Relaxed structures from a DFT study of one Pt atom on free-standing pristine monolayer 1H-MoS2

They can include metastable forms and reference structures, such as a clean host or a free molecule. Learned potentials proposed many of the starting structures, and made any amorphous part.

A slab (Mo27PtS54), relaxed in r2SCAN+rVV10:
82
Lattice="14.2758 8.2421 0 -14.2758 8.2421 0 0 0 17" pbc="T T F"
S -1.587 0.916 5.949
S -6.347 3.664 5.945
S -3.176 3.676 5.935
S 0.001 3.676 5.934
S 3.172 3.663 5.945
S 6.344 3.663 5.946
S -11.102 6.409 5.947
S -7.932 6.41 5.947
S -4.76 6.415 5.946
S -1.587 6.412 5.947
S 1.586 6.415 5.946
S 4.757 6.41 5.946
S 7.928 6.409 5.947
S -12.678 9.153 5.934
S -9.513 9.156 5.945
S -6.345 9.158 5.947
S -3.173 9.158 5.947
S -0.001 9.158 5.947
S 3.171 9.158 5.948
S 6.339 9.156 5.946
S 9.504 9.153 5.935
S -4.763 11.902 5.945
S -1.587 11.904 5.945
S 1.589 11.902 5.946
S 4.758 11.905 5.947
S -3.183 14.644 5.935
S 0.009 14.644 5.935
Mo -3.193 1.843 7.485
Mo 0.019 1.843 7.485
Mo -7.932 4.579 7.503
Mo -4.758 4.582 7.499
Mo -1.587 4.577 7.5
Mo 1.584 4.582 7.499
Mo 4.758 4.579 7.502
Mo 7.929 4.578 7.503
Mo -12.691 7.327 7.5
Mo -9.517 7.326 7.503
Mo -6.346 7.327 7.504
Mo -3.174 7.327 7.504
Mo -0.001 7.327 7.504
Mo 3.172 7.327 7.504
Mo 6.343 7.326 7.503
Mo 9.517 7.327 7.5
Mo -11.102 10.07 7.499
Mo -7.931 10.074 7.504
Mo -4.759 10.073 7.504
Mo -1.587 10.074 7.503
Mo 1.585 10.073 7.504
Mo 4.757 10.074 7.504
Mo 7.927 10.07 7.499
Mo -3.177 12.821 7.499
Mo 0.003 12.821 7.499
Mo 3.172 12.82 7.504
Mo -1.587 15.546 7.485
S -1.586 0.916 9.009
S 1.583 0.92 9.054
S -6.344 3.662 9.056
S -3.176 3.659 9.054
S 0.002 3.659 9.054
S 3.17 3.662 9.056
S 6.343 3.664 9.06
S -11.107 6.412 9.059
S -7.932 6.41 9.061
S -4.759 6.411 9.059
S -1.587 6.407 9.059
S 1.585 6.41 9.059
S 4.758 6.409 9.06
S 7.932 6.412 9.059
S -9.518 9.157 9.059
S -6.346 9.158 9.061
S -3.172 9.158 9.06
S -0.002 9.158 9.061
S 3.171 9.158 9.061
S 6.344 9.157 9.059
S 9.518 9.162 9.054
S -4.76 11.905 9.059
S -1.587 11.908 9.056
S 1.585 11.905 9.06
S 4.758 11.906 9.061
S -3.169 14.653 9.054
S -0.005 14.652 9.054
Pt -1.582 0.922 11.066

A slab (Mo27PtS54), relaxed in r2SCAN+rVV10:
82
Lattice="14.2758 8.2421 0 -14.2758 8.2421 0 0 0 17" pbc="T T F"
S -6.352 3.667 6.242
S -3.178 3.669 6.246
S 3.175 3.669 6.246
S 6.35 3.667 6.242
S -7.941 6.415 6.247
S -4.764 6.413 6.239
S -1.587 6.401 6.246
S 1.585 6.401 6.246
S 4.762 6.413 6.239
S 7.939 6.415 6.246
S -9.511 9.158 6.246
S -6.341 9.16 6.239
S -3.174 9.153 6.239
S -0.001 9.15 6.242
S 3.172 9.153 6.239
S 6.339 9.16 6.239
S 9.509 9.159 6.246
S -4.752 11.911 6.246
S -1.59 11.899 6.246
S 1.588 11.899 6.246
S 4.75 11.911 6.246
S -1.587 0.915 6.295
S 1.584 0.915 6.295
S -0.001 3.644 6.27
S -11.121 6.42 6.27
S 11.118 6.42 6.27
S -0.001 14.654 6.294
Mo -3.203 1.848 7.805
Mo -0.001 1.839 7.846
Mo 3.201 1.849 7.805
Mo -7.936 4.581 7.801
Mo -4.767 4.587 7.798
Mo -1.589 4.578 7.812
Mo 1.587 4.578 7.812
Mo 4.765 4.587 7.798
Mo 7.934 4.582 7.801
Mo -12.684 7.323 7.846
Mo -9.518 7.329 7.812
Mo -6.347 7.329 7.798
Mo -3.176 7.324 7.798
Mo -0.001 7.321 7.801
Mo 3.173 7.324 7.798
Mo 6.345 7.329 7.798
Mo 9.516 7.329 7.812
Mo 12.682 7.323 7.846
Mo -7.922 10.076 7.798
Mo -4.756 10.073 7.798
Mo -1.59 10.064 7.798
Mo 1.588 10.064 7.798
Mo 4.754 10.073 7.798
Mo 7.92 10.076 7.798
Mo -3.171 12.82 7.812
Mo -0.001 12.787 7.804
Mo 3.169 12.82 7.812
S -1.631 0.941 9.423
S 1.629 0.941 9.423
S -6.352 3.667 9.355
S -3.19 3.677 9.362
S -0.001 3.677 9.384
S 3.188 3.677 9.362
S 6.35 3.667 9.355
S -11.093 6.404 9.384
S -7.928 6.411 9.36
S -4.764 6.415 9.355
S -1.59 6.413 9.36
S 1.587 6.413 9.36
S 4.762 6.415 9.355
S 7.926 6.411 9.36
S 11.09 6.403 9.384
S -9.498 9.165 9.362
S -6.34 9.159 9.355
S -3.175 9.152 9.355
S -0.001 9.151 9.354
S 3.173 9.152 9.355
S 6.338 9.159 9.355
S 9.495 9.165 9.362
S -4.761 11.902 9.36
S -1.591 11.884 9.361
S 1.589 11.884 9.362
S 4.759 11.902 9.36
S -0.001 14.602 9.423
Pt -0.001 -0.001 10.761

A slab (Mo27PtS54), relaxed in r2SCAN+rVV10:
82
Lattice="14.2758 8.2421 0 -14.2758 8.2421 0 0 0 17" pbc="T T F"
S -6.349 3.67 6.328
S 6.329 3.67 6.328
S -11.12 6.421 6.339
S -7.944 6.418 6.326
S -4.767 6.41 6.328
S -1.595 6.408 6.339
S 1.574 6.408 6.339
S 4.747 6.41 6.328
S 7.923 6.417 6.326
S 11.099 6.421 6.339
S -9.535 9.166 6.339
S -6.356 9.162 6.32
S -3.181 9.163 6.32
S -0.01 9.16 6.326
S 3.16 9.163 6.32
S 6.335 9.162 6.32
S 9.514 9.166 6.339
S -4.77 11.912 6.32
S -1.593 11.915 6.328
S 1.572 11.915 6.328
S 4.749 11.912 6.32
S -1.573 0.935 6.411
S 1.552 0.935 6.411
S -0.01 3.641 6.411
S -3.176 3.664 6.356
S 3.155 3.664 6.356
S -0.01 14.666 6.356
Mo 3.183 1.84 7.922
Mo -7.941 4.583 7.88
Mo -4.772 4.586 7.896
Mo -1.61 4.601 7.922
Mo 1.589 4.601 7.922
Mo 4.752 4.586 7.896
Mo 7.92 4.584 7.88
Mo -9.523 7.329 7.892
Mo -6.354 7.332 7.88
Mo -3.185 7.338 7.883
Mo -0.01 7.337 7.892
Mo 3.165 7.338 7.883
Mo 6.334 7.332 7.88
Mo 9.502 7.329 7.892
Mo -7.934 10.078 7.883
Mo -4.769 10.079 7.875
Mo -1.597 10.08 7.88
Mo 1.576 10.08 7.88
Mo 4.748 10.079 7.875
Mo 7.914 10.078 7.883
Mo 11.072 10.082 7.922
Mo -3.187 12.821 7.883
Mo -0.01 12.823 7.896
Mo 3.166 12.821 7.883
Mo -1.604 15.554 7.922
Mo 1.584 15.554 7.922
Mo -0.01 1.837 7.974
S 6.343 3.668 9.442
S -7.934 6.412 9.44
S -4.773 6.424 9.442
S 4.752 6.424 9.442
S 7.913 6.412 9.44
S -6.348 9.163 9.436
S -3.186 9.17 9.436
S -0.01 9.172 9.44
S 3.165 9.17 9.436
S 6.327 9.163 9.436
S -4.773 11.904 9.436
S -1.602 11.903 9.442
S 1.581 11.903 9.442
S 4.753 11.904 9.435
S 7.912 11.91 9.442
S -3.198 3.677 9.469
S 3.177 3.677 9.469
S -1.608 6.448 9.455
S 1.587 6.448 9.455
S -9.494 9.157 9.455
S 9.473 9.157 9.455
S -3.205 14.632 9.455
S -0.01 14.64 9.469
S 3.184 14.632 9.455
S -0.01 3.818 9.554
S -12.57 9.088 9.554
S 12.549 9.088 9.554
Pt -0.01 1.837 10.68

A slab (Mo27PtS54), relaxed in r2SCAN+rVV10:
82
Lattice="14.2758 8.2421 0 -14.2758 8.2421 0 0 0 17" pbc="T T F"
S -0.068 3.825 6.927
S -7.842 6.311 6.931
S -4.744 6.413 6.942
S 4.686 6.358 6.945
S 7.842 6.364 6.941
S 11.015 6.39 6.928
S -1.639 6.543 6.909
S 1.541 6.577 6.869
S -12.398 9.037 6.899
S -9.228 8.99 6.851
S -6.25 9.131 6.932
S 6.238 9.1 6.931
S 9.301 9.074 6.892
S -3.165 9.222 6.928
S -0.033 9.241 6.937
S 3.129 9.187 6.936
S 7.896 11.843 6.941
S -7.955 11.869 6.943
S -4.786 11.913 6.937
S 1.578 11.932 6.941
S 4.755 11.867 6.932
S -1.601 11.962 6.945
S 3.256 14.589 6.944
S 3.09 3.556 7.014
S -3.281 3.679 6.967
S 12.433 9.074 6.952
S -0.007 14.694 6.961
Pt -0.994 2.264 8.5
Mo 1.38 2.428 8.5
Mo 4.729 4.528 8.5
Mo -4.818 4.575 8.5
Mo -1.701 4.803 8.5
Mo 1.538 4.909 8.5
Mo -9.372 7.224 8.5
Mo -6.299 7.298 8.5
Mo 6.255 7.28 8.5
Mo 9.404 7.289 8.5
Mo -3.18 7.409 8.5
Mo -0.042 7.424 8.5
Mo 3.122 7.366 8.5
Mo -10.657 9.762 8.5
Mo -7.813 10.016 8.5
Mo 7.804 9.996 8.5
Mo 10.755 9.976 8.5
Mo -4.73 10.093 8.5
Mo -1.605 10.14 8.5
Mo 1.557 10.114 8.5
Mo 4.708 10.056 8.5
Mo -6.389 12.789 8.5
Mo -3.223 12.836 8.5
Mo 3.202 12.788 8.5
Mo 6.35 12.751 8.5
Mo 0 12.859 8.5
Mo -1.677 15.473 8.5
Mo 1.681 15.5 8.5
S 3.09 3.556 9.986
S -3.281 3.679 10.033
S 12.433 9.074 10.048
S -0.007 14.694 10.04
S -0.068 3.824 10.073
S -7.841 6.312 10.069
S -4.744 6.413 10.058
S 4.686 6.358 10.055
S 7.842 6.363 10.059
S 11.015 6.39 10.072
S -1.639 6.543 10.091
S 1.541 6.577 10.131
S -12.398 9.037 10.101
S -9.228 8.99 10.149
S -6.25 9.131 10.068
S 6.238 9.1 10.069
S 9.301 9.074 10.108
S -3.166 9.222 10.072
S -0.033 9.241 10.063
S 3.129 9.187 10.064
S 7.896 11.843 10.059
S -7.955 11.869 10.057
S -4.786 11.913 10.063
S 1.578 11.932 10.059
S 4.755 11.867 10.068
S -1.601 11.962 10.055
S 3.256 14.589 10.056

A slab (Mo27PtS54), relaxed in r2SCAN+rVV10:
82
Lattice="14.2758 8.2421 0 -14.2758 8.2421 0 0 0 17" pbc="T T F"
S -0.411 14.411 6.269
S -1.604 0.929 6.533
S 1.652 1.079 6.542
S -7.856 6.356 6.542
S 10.914 6.362 6.506
S -1.688 11.806 6.535
S -3.177 3.657 6.569
S 0.005 3.681 6.575
S 3.197 3.734 6.572
S 6.351 3.671 6.597
S -4.727 6.382 6.569
S -1.58 6.401 6.574
S 1.589 6.43 6.584
S 7.865 6.416 6.582
S 4.749 6.452 6.588
S -3.2 9.125 6.574
S -6.349 9.159 6.596
S 0.002 9.154 6.59
S 3.181 9.185 6.623
S 6.322 9.192 6.613
S 9.478 9.17 6.573
S -9.455 9.255 6.561
S -4.825 11.875 6.567
S 7.901 11.909 6.624
S 1.624 11.931 6.677
S 4.679 11.968 6.74
S -11.193 6.518 7.157
Pt 0.922 15.688 7.714
Mo 12.529 7.233 7.993
Mo 0.046 1.863 8.124
Mo -4.744 4.569 8.145
Mo -1.585 4.571 8.13
Mo 1.594 4.604 8.141
Mo 4.772 4.628 8.144
Mo 7.909 4.588 8.15
Mo -6.286 7.307 8.131
Mo -3.167 7.303 8.135
Mo -0.007 7.319 8.138
Mo 9.451 7.327 8.124
Mo -9.268 7.478 8.098
Mo -1.631 10.035 8.132
Mo -4.77 10.061 8.142
Mo 11.093 10.063 8.107
Mo -0.109 12.705 8.071
Mo -3.25 12.79 8.1
Mo 3.261 1.97 8.174
Mo -7.925 4.595 8.212
Mo 3.164 7.341 8.158
Mo 6.324 7.348 8.157
Mo -7.921 10.101 8.171
Mo 1.569 10.057 8.177
Mo 4.766 10.074 8.205
Mo 7.925 10.076 8.163
Mo 3.134 12.766 8.422
Mo -11.459 7.512 9.355
S -0.114 14.604 9.517
S 11.038 6.39 9.649
S 12.696 9.088 9.602
S -3.158 3.63 9.686
S -6.311 3.66 9.726
S -0.008 3.677 9.689
S 6.344 3.69 9.718
S 3.209 3.771 9.72
S -7.86 6.446 9.715
S -4.725 6.391 9.705
S -1.585 6.393 9.692
S 1.571 6.42 9.704
S 4.752 6.439 9.717
S 7.904 6.419 9.707
S -6.324 9.143 9.699
S -3.191 9.129 9.699
S -0.039 9.129 9.702
S 3.159 9.147 9.736
S 6.362 9.152 9.737
S 9.529 9.154 9.691
S -4.785 11.894 9.696
S -1.669 11.872 9.669
S -9.546 9.146 9.827
S 1.417 11.824 9.76
S 4.83 11.846 9.816
S 1.674 1.257 9.899
S 3.045 14.074 10.731

A slab (Mo27PtS54), relaxed in r2SCAN+rVV10:
82
Lattice="14.2758 8.2421 0 -14.2758 8.2421 0 0 0 17" pbc="T T F"
Pt 1.566 15.564 6.319
S 1.571 1.061 7.446
S -0.147 14.57 7.446
S 3.285 14.572 7.446
S -0.028 3.689 7.546
S 3.168 3.689 7.546
S -7.914 6.398 7.545
S 11.053 6.398 7.545
S -9.517 9.161 7.532
S 12.658 9.16 7.532
S -1.624 11.872 7.546
S 1.57 11.88 7.532
S 4.764 11.873 7.545
S -3.192 3.665 7.559
S 6.333 3.665 7.559
S -4.767 6.403 7.565
S -1.606 6.411 7.566
S 1.57 6.412 7.561
S 4.746 6.411 7.565
S 7.907 6.404 7.565
S -3.193 9.145 7.565
S -0.021 9.144 7.559
S 3.161 9.144 7.559
S 6.333 9.145 7.565
S -6.352 9.151 7.559
S 9.492 9.15 7.559
S -4.781 11.895 7.561
S 7.922 11.895 7.561
Mo 1.57 15.562 9.024
Mo -0.029 1.842 9.079
Mo 3.17 1.842 9.079
Mo -4.774 4.573 9.121
Mo -1.605 4.579 9.118
Mo 1.57 4.577 9.109
Mo 4.745 4.579 9.118
Mo 7.914 4.573 9.121
Mo -9.512 7.323 9.078
Mo -6.354 7.319 9.117
Mo -3.189 7.32 9.126
Mo -0.017 7.32 9.121
Mo 3.157 7.32 9.121
Mo 6.329 7.32 9.126
Mo 9.494 7.319 9.118
Mo 12.652 7.323 9.079
Mo -7.944 10.07 9.104
Mo -4.775 10.067 9.121
Mo -1.607 10.062 9.118
Mo 1.57 10.063 9.105
Mo 4.747 10.062 9.117
Mo 7.915 10.066 9.121
Mo 11.084 10.069 9.104
Mo -3.193 12.812 9.109
Mo -0.024 12.794 9.079
Mo 3.164 12.795 9.079
Mo 6.333 12.812 9.108
S -12.705 9.124 10.589
S -9.54 9.147 10.645
S 12.681 9.147 10.645
S 1.57 11.907 10.645
S 0.008 14.66 10.589
S 3.132 14.66 10.588
S -0.015 3.649 10.663
S 3.155 3.649 10.662
S -3.187 3.651 10.672
S -7.955 6.407 10.661
S -4.776 6.403 10.68
S -1.601 6.404 10.681
S 1.57 6.401 10.675
S 4.741 6.404 10.681
S 7.916 6.402 10.681
S 11.095 6.407 10.662
S -6.367 9.153 10.672
S -3.19 9.153 10.681
S -0.012 9.156 10.673
S 3.152 9.156 10.672
S 6.33 9.153 10.681
S 9.507 9.153 10.672
S -7.948 11.893 10.673
S -4.772 11.9 10.675
S -1.596 11.904 10.662
S 4.736 11.904 10.662
S 7.912 11.901 10.675

A slab (Mo27PtS54), relaxed in r2SCAN+rVV10:
82
Lattice="14.2758 8.2421 0 -14.2758 8.2421 0 0 0 17" pbc="T T F"
S -3.188 3.649 6.329
S -0.016 3.648 6.338
S 3.154 3.648 6.339
S -7.955 6.405 6.339
S -4.777 6.401 6.321
S -1.602 6.403 6.321
S 1.569 6.4 6.326
S 4.739 6.403 6.321
S 7.914 6.401 6.321
S 11.092 6.404 6.338
S -6.368 9.151 6.33
S -3.192 9.151 6.321
S -0.014 9.154 6.329
S 3.151 9.154 6.329
S 6.328 9.152 6.32
S 9.506 9.151 6.328
S -7.951 11.892 6.33
S -4.774 11.898 6.326
S -1.599 11.902 6.339
S 4.736 11.902 6.339
S 7.911 11.899 6.326
S -12.706 9.123 6.411
S -9.541 9.146 6.357
S 12.679 9.145 6.356
S 1.569 11.906 6.356
S 0.006 14.658 6.41
S 3.131 14.659 6.411
Mo -0.031 1.841 7.921
Mo 3.169 1.84 7.922
Mo -4.775 4.571 7.881
Mo -1.606 4.577 7.883
Mo 1.568 4.577 7.892
Mo 4.744 4.578 7.884
Mo 7.912 4.571 7.881
Mo -9.513 7.322 7.922
Mo -6.355 7.317 7.884
Mo -3.19 7.318 7.876
Mo -0.018 7.32 7.88
Mo 3.156 7.319 7.88
Mo 6.327 7.319 7.876
Mo 9.492 7.317 7.883
Mo 12.651 7.32 7.921
Mo -7.945 10.068 7.898
Mo -4.777 10.065 7.881
Mo -1.608 10.06 7.884
Mo 1.568 10.062 7.896
Mo 4.746 10.06 7.883
Mo 7.914 10.065 7.88
Mo 11.083 10.067 7.897
Mo -3.195 12.81 7.892
Mo -0.025 12.793 7.921
Mo 3.163 12.793 7.921
Mo 6.332 12.81 7.892
Mo 1.568 15.561 7.973
S -3.193 3.663 9.442
S 6.33 3.664 9.443
S -4.768 6.402 9.437
S -1.607 6.409 9.436
S 1.569 6.411 9.44
S 4.744 6.41 9.437
S 7.906 6.402 9.436
S -6.354 9.149 9.443
S -3.194 9.144 9.437
S -0.023 9.143 9.442
S 3.16 9.143 9.442
S 6.332 9.144 9.436
S 9.491 9.149 9.443
S -4.784 11.893 9.441
S 7.921 11.893 9.44
S -0.029 3.688 9.455
S 3.166 3.687 9.456
S -7.915 6.396 9.456
S 11.052 6.396 9.455
S -9.52 9.158 9.47
S 12.658 9.158 9.468
S -1.626 11.871 9.455
S 1.569 11.881 9.469
S 4.763 11.871 9.456
S 1.569 1.058 9.553
S -0.148 14.569 9.554
S 3.283 14.57 9.552
Pt 1.568 15.561 10.68
